Relaxed surfaces of TaN (P-6m2)

Miller indices refer to the conventional cell with roughly a = 2.9 Å, c = 2.9 Å. A slab's termination, or an adsorbate's site, needn't be the most stable one. Unless it was free, the lattice is the bulk crystal's, which may come from another functional.

A (10-10) slab with H added as an adsorbate (HN12Ta12), relaxed in RPBE with the first 12 atoms held:
25
Lattice="0 5.927 0 -5.8243 -2.9635 0 0 0 20.8884" pbc="T T F"
N -4.368 -1.482 6.388
N -4.368 1.482 6.388
N -1.456 1.482 6.388
N -1.456 4.445 6.388
Ta -2.912 0 6.99
Ta 0 0 6.99
Ta -2.912 2.964 6.99
Ta 0 2.964 6.99
N -4.368 0 8.766
N -1.456 0 8.766
N -4.368 2.964 8.766
N -1.456 2.964 8.766
Ta -2.911 1.482 9.618
Ta -0.001 1.482 9.619
Ta -2.911 4.445 9.619
Ta -0.001 4.445 9.619
N -4.368 -1.475 11.324
N -4.368 1.475 11.324
N -1.456 1.482 11.324
N -1.456 4.445 11.324
Ta -2.901 0 12.149
Ta -0.011 2.964 12.15
Ta -5.803 2.963 12.202
Ta -2.934 2.963 12.202
H -4.368 2.964 13.509

A (10-10) slab with H added as an adsorbate (HN12Ta12), relaxed in RPBE with the first 12 atoms held:
25
Lattice="0 5.927 0 -5.8243 -2.9635 0 0 0 20.8884" pbc="T T F"
Ta -2.912 0 6.205
Ta 0 0 6.205
Ta -2.912 2.964 6.205
Ta 0 2.964 6.205
N -4.368 -1.482 7.068
N -4.368 1.482 7.068
N -1.456 1.482 7.068
N -1.456 4.445 7.068
Ta -2.912 -1.482 8.766
Ta -2.912 1.482 8.766
Ta 0 1.482 8.766
Ta 0 4.445 8.766
N -4.368 -0.01 9.642
N -1.456 0 9.616
N -4.368 2.973 9.642
N -1.456 2.963 9.616
Ta -2.887 0.033 11.358
Ta -2.887 2.931 11.358
Ta -0.025 2.996 11.358
Ta -0.025 5.894 11.358
N -4.368 1.482 12.024
N -1.454 1.482 11.989
N -1.457 4.445 11.989
N -4.368 -1.482 12.128
H -4.368 -1.482 13.157

A (10-10) slab with N added as an adsorbate (N13Ta12), relaxed in RPBE with the first 12 atoms held:
25
Lattice="0 5.927 0 -5.8243 -2.9635 0 0 0 20.8884" pbc="T T F"
N -4.368 -1.482 6.388
N -4.368 1.482 6.388
N -1.456 1.482 6.388
N -1.456 4.445 6.388
Ta -2.912 0 6.99
Ta 0 0 6.99
Ta -2.912 2.964 6.99
Ta 0 2.964 6.99
N -4.368 0 8.766
N -1.456 0 8.766
N -4.368 2.964 8.766
N -1.456 2.964 8.766
Ta -2.919 -1.482 9.591
Ta -2.905 1.482 9.591
Ta 0 1.482 9.649
Ta 0 4.445 9.651
N -4.315 1.482 11.294
N -1.509 4.445 11.294
N -4.379 -1.482 11.362
N -1.446 1.482 11.362
Ta -2.912 0 12.071
Ta -2.912 2.964 12.071
Ta 0 2.988 12.313
Ta 0 5.902 12.313
N 0 4.445 13.612
